Relaxed structures: Bi3Nb on amorphous SiO2

The learned potential PET-MAD made the oxide and the electrode by melting and quenching. DFT then relaxed the atoms toward forces of 0.1 eV/Å.

A periodic stack of oxide and electrode (Bi29Nb10O68Si34), relaxed in r2SCAN:
141
Lattice="10.5 0 0 0 10.5 0 0 0 26.6126" pbc="T T T"
O 6.888 7.031 0.073
O 5.323 4.889 0.369
Si 3.515 8.008 0.454
Si 5.177 3.329 0.759
O 9.365 3.468 0.84
O 6.689 2.743 0.852
Si 0.249 4.334 0.951
O 7.212 9.527 1.025
Si 5.889 6.241 1.056
O 1.579 3.459 1.261
O 4.637 7.227 1.319
O 2.763 9.037 1.431
Si 8.127 2.743 1.621
O 8.546 1.201 1.838
O 2.472 1.13 1.928
O 4.204 3.197 2.058
Si 2.648 2.707 2.214
O 0.02 5.385 2.16
Si 7.968 10.25 2.256
O 6.747 5.84 2.371
Si 2.533 10.146 2.564
O 9.178 9.271 2.665
O 7.826 3.488 3.034
O 1.164 9.781 3.312
O 6.954 10.46 3.496
Si 7.386 4.954 3.571
Si 10.313 5.855 3.69
Si 10.349 8.978 3.733
O 3.712 10.172 3.671
O 2.314 3.064 3.753
O 0.151 7.415 3.797
O 8.76 5.62 4.137
O 4.811 7.107 4.29
O 0.905 5.122 4.638
O 0.036 1.499 4.734
O 6.206 4.816 4.691
Si 2.126 4.121 4.96
Si 6.722 10.45 5.098
O 3.544 4.863 5.244
Si 4.927 5.703 5.164
O 9.863 9.474 5.201
Si 3.849 10.467 5.256
O 5.309 0.698 5.447
O 6.526 8.887 5.564
Si 9.626 0.494 5.711
Si 5.165 7.992 5.657
O 8.013 0.678 5.805
O 2.568 0.78 5.801
Si 1.196 1.641 5.934
O 3.961 9.025 6.014
O 1.647 3.173 6.205
O 5.261 6.591 6.534
O 0.118 0.91 6.985
Bi 0.786 6.15 8.969
Bi 8.874 9.224 9.018
Bi 1.579 9.301 9.275
Bi 4.554 7.921 9.577
Bi 0.57 2.587 9.807
Bi 3.422 5.094 10.059
Bi 8.415 1.195 10.69
Bi 8.421 4.678 10.737
Bi 7.258 7.65 11.056
Nb 10.274 7.67 11.381
Nb 2.407 7.566 11.562
Nb 0.798 5.238 11.808
Nb 0.423 10.384 11.766
Bi 1.789 2.477 12.583
Bi 3.275 10.012 12.851
Bi 7.219 3.112 13.41
Bi 8.673 9.336 13.427
Nb 0.958 8.492 13.843
Bi 9.393 5.263 13.885
Bi 5.645 7.044 13.912
Bi 2.339 5.844 14.087
Bi 10.096 1.37 14.481
Bi 5.795 10.246 14.838
Bi 4.704 3.203 15.253
Nb 3.427 8.509 15.577
Nb 7.028 5.296 15.691
Nb 4.245 5.859 16.158
Bi 9.168 7.385 16.469
Nb 1.571 6.897 16.712
Bi 0.054 4.204 16.786
Bi 1.025 10.006 16.818
Nb 6.189 7.836 16.86
Bi 8.116 10.415 17.131
Bi 4.117 0.385 17.485
Bi 7.817 3.224 17.6
Bi 3.089 4.194 18.138
Bi 3.632 7.758 18.493
Bi 6.203 5.558 18.631
Bi 6.388 9.532 19.336
O 0.087 7.275 19.376
O 0.853 1.898 20.1
O 0.352 4.683 20.34
O 1.667 9.69 20.365
Si 0.598 8.432 20.486
Si 10.37 6.19 20.654
O 9.715 9.155 20.949
Si 1.528 0.709 21.021
Si 0.257 3.173 20.955
O 9.214 2.837 21.209
O 8.86 6.135 21.267
O 2.87 1.442 21.611
O 0.832 7.191 21.587
O 6.633 2.571 21.794
O 3.772 6.727 21.944
O 8.335 0.461 22.124
Si 8.154 2.043 22.115
O 6.566 7.298 22.148
O 0.511 0.47 22.283
O 1.107 3.223 22.349
O 3.547 4.11 22.348
Si 9.659 10.071 22.278
Si 7.819 6.309 22.508
Si 2.647 2.763 22.582
Si 5.071 7.31 22.791
O 7.071 4.948 22.899
Si 3.515 5.554 23.106
Si 6.731 3.428 23.212
O 4.772 8.803 23.318
O 9.617 9.237 23.625
O 8.125 2.664 23.65
O 8.633 6.825 23.804
O 4.838 6.127 23.942
O 2.994 2.274 24.082
O 2.268 5.547 24.139
O 5.489 3.178 24.175
Si 9.572 7.922 24.537
O 4.961 0.583 24.569
Si 5.114 9.496 24.738
Si 4.446 2.085 24.764
O 0.547 7.361 24.781
O 6.643 9.144 25.116
Si 1.485 6.215 25.404
O 4.15 8.904 25.881
O 8.972 8.361 25.973
O 0.567 5.122 26.181
O 4.332 2.455 26.314
O 2.506 6.907 26.448
Si 7.424 8.523 26.388

A periodic stack of oxide and electrode (Bi29Nb10O68Si34), relaxed in r2SCAN:
141
Lattice="10.5 0 0 0 10.5 0 0 0 27.5021" pbc="T T T"
O 4.604 1.949 0.115
Si 8.904 7.925 0.918
O 7.482 8.695 0.873
Si 6.028 9.34 1.079
O 2.574 0.696 1.171
Si 5.209 1.805 1.609
O 9.858 9.027 1.572
O 5.975 0.378 1.682
O 9.19 6.558 1.765
O 5.873 3.245 2.105
O 5.364 8.275 2.073
O 0.337 0.726 2.243
O 1.35 6.441 2.318
O 3.599 4.862 2.384
Si 1.894 1.071 2.625
O 3.953 2.101 2.702
Si 10.322 6.059 2.835
Si 9.858 10.09 2.763
Si 4.51 3.655 2.985
O 10.255 4.46 3.082
Si 2.706 6.029 3.132
O 8.408 0.191 3.251
O 1.506 2.517 3.325
O 3.686 7.231 3.587
Si 5.18 7.853 3.595
O 2.495 0.009 3.72
Si 0.19 3.202 4.021
O 10.488 9.406 4.08
O 9.965 6.766 4.245
O 9.307 2.386 4.275
O 6.244 6.803 4.283
O 4.722 3.966 4.533
O 2.12 5.465 4.498
O 5.398 9.204 4.473
Si 8.33 1.129 4.603
O 6.782 1.541 4.975
Si 2.778 0.022 5.326
O 3.904 1.221 5.453
O 0.743 3.579 5.517
Si 10.377 9.808 5.64
O 9.073 0.285 5.806
Si 9.814 6.874 5.845
Si 1.636 4.878 5.901
Si 6.602 6.63 5.887
O 1.285 0.06 6.027
Si 5.455 1.441 5.981
Si 4.663 4.208 6.143
O 8.217 6.514 6.146
Si 5.149 9.206 6.093
O 3.508 9.259 6.104
O 10.109 8.387 6.39
O 5.747 5.373 6.455
O 0.517 5.946 6.502
O 3.107 4.538 6.609
O 5.937 7.918 6.667
O 5.74 0.051 6.791
O 5.297 2.845 6.783
Bi 0.888 4.323 9.234
Bi 8.34 5.514 9.741
Bi 0.967 8.482 9.879
Bi 3.627 1.732 10.011
Bi 8.256 8.68 10.04
Bi 7.964 2.335 10.102
Bi 4.853 4.679 10.174
Bi 4.345 7.921 10.422
Bi 0.502 1.461 10.546
Bi 6.016 0.209 11.249
Nb 1.939 5.973 11.249
Nb 10.075 4.16 11.979
Nb 2.324 3.58 12.064
Nb 9.932 7.011 12.207
Nb 7.243 4.746 12.315
Bi 2.325 8.703 12.709
Nb 4.337 5.787 12.912
Bi 9.579 9.975 12.907
Bi 6.971 7.384 13.105
Bi 4.949 2.84 13.344
Bi 8.121 2.614 13.982
Nb 1.452 5.902 13.975
Bi 0.803 2.901 14.427
Nb 9.044 5.436 14.542
Bi 6.929 10.144 14.571
Nb 6.136 4.983 15.061
Nb 3.407 4.329 15.283
Bi 0.09 8.159 15.316
Bi 3.977 7.283 15.415
Bi 3.496 1.131 15.887
Bi 7.668 7.378 16.497
Bi 0.598 5.336 16.849
Bi 8.045 3.786 17.09
Bi 8.205 0.445 17.276
Bi 1.221 0.069 17.616
Bi 4.998 5.11 17.79
Bi 2.656 3.149 18.075
Bi 3.69 8.75 18.14
Bi 5.288 0.8 18.3
O 8.827 9.113 20.088
O 1.192 8.375 20.729
O 6.746 7.625 20.911
Si 10.242 9.059 20.994
O 0.076 0.134 21.158
O 4.006 8.168 21.266
O 2.423 6.157 21.372
Si 7.935 8.632 21.406
O 4.989 5.72 21.622
Si 2.425 7.76 21.597
Si 5.356 7.31 21.718
O 0.737 2.504 22.056
O 9.385 8.256 22.177
O 3.016 3.835 22.283
Si 3.535 5.355 22.261
Si 0.243 1.025 22.469
O 7.186 9.597 22.51
Si 1.585 3.519 22.992
O 2.167 8.059 23.178
O 0.734 4.869 23.345
O 5.666 7.675 23.268
O 9.429 0.962 23.477
O 1.187 0.273 23.6
O 3.57 5.962 23.778
Si 6.518 8.927 23.856
O 1.892 2.808 24.402
Si 2.758 7.212 24.449
O 9.627 6.543 24.646
Si 10.406 0.296 24.653
O 5.487 9.88 24.67
Si 0.385 5.526 24.809
O 7.658 8.335 24.84
O 10.047 9.312 25.148
O 1.589 6.499 25.316
Si 9.152 7.953 25.332
O 3.597 8.187 25.42
O 0.095 1.433 25.805
Si 1.032 2.784 25.773
O 0.24 4.224 25.821
Si 4.384 9.544 25.836
O 3.315 0.248 26.113
O 2.126 2.578 26.937
O 9.238 7.594 26.894
O 5.21 9.311 27.199
Si 3.12 1.352 27.303
